Relaxed point defects in SnSbPt2 (Pmmn)

Each is one defect in a periodic cell, named by the atoms that it adds and removes. Nearby atoms may have rearranged, and its site needn't be the most stable one. Unless it was free, the lattice is the bulk crystal's, which may come from another functional.

One interstitial H atom (HPt8Sb4Sn4), relaxed in r2SCAN with the lattice free:
17
Lattice="0.1172 -11.0536 0.06 -4.0282 -16.5351 0.0779 0.1549 -16.5402 -7.0964" pbc="T T T"
Sb -0.825 -20.709 -6.487
Sb -0.778 -26.24 -6.427
Pt -2.854 -33.133 -5.266
Pt -2.781 -30.366 -5.277
Pt -2.897 -27.605 -5.271
Pt -2.863 -24.834 -5.268
Sn -0.893 -23.34 -4.073
Sn -0.859 -17.968 -4.109
H -3.597 -30.33 -3.834
Sn -2.845 -26.235 -2.883
Sn -2.871 -20.87 -2.826
Pt -0.882 -13.856 -1.756
Pt -0.951 -8.334 -1.786
Pt -0.885 -16.616 -1.722
Pt -0.85 -11.089 -1.691
Sb -2.938 -18.007 -0.558
Sb -2.88 -23.537 -0.522
